Relaxed surfaces of Ta8AsZrHf3Sb3 (Pmm2)

Miller indices refer to the conventional cell with roughly a = 3.6 Å, b = 4.5 Å, c = 19.6 Å. A slab's termination, or an adsorbate's site, needn't be the most stable one. Unless it was free, the lattice is the bulk crystal's, which may come from another functional.

A (001) slab (1 As, 3 Hf, 3 Sb, 8 Ta and 1 Zr atoms), relaxed in r2SCAN with the first 8 atoms held:
16
Lattice="3.5658 0 0 0 4.4403 0 0 0 32.3853" pbc="T T F"
Ta 0 2.22 12.387
Ta 1.783 0 12.523
As 1.783 2.22 14.417
Zr 0 0 14.947
Hf 1.783 2.22 17.204
Sb 0 0 17.839
Ta 0 2.22 19.837
Ta 1.783 0 20.032
Hf 0 2.22 7.81
Sb 1.783 0 7.963
Ta 1.783 2.22 10.091
Ta 0 0 10.28
Ta 1.783 2.22 22.125
Ta 0 0 22.306
Sb 0 2.22 24.438
Hf 1.783 0 24.586

A (001) slab (1 As, 3 Hf, 3 Sb, 8 Ta and 1 Zr atoms), relaxed in r2SCAN with the first 8 atoms held:
16
Lattice="3.5658 0 0 0 4.4403 0 0 0 32.4635" pbc="T T F"
Ta 1.783 2.22 12.418
Ta 0 0 12.61
Sb 0 2.22 14.619
Hf 1.783 0 15.181
Hf 0 2.22 17.516
Sb 1.783 0 18.084
Ta 1.783 2.22 20.1
Ta 0 0 20.288
Hf 1.783 2.22 7.862
Sb 0 0 8.012
Ta 0 2.22 10.142
Ta 1.783 0 10.323
Ta 0 2.22 22.388
Ta 1.783 0 22.556
As 1.783 2.22 24.443
Zr 0 0 24.82
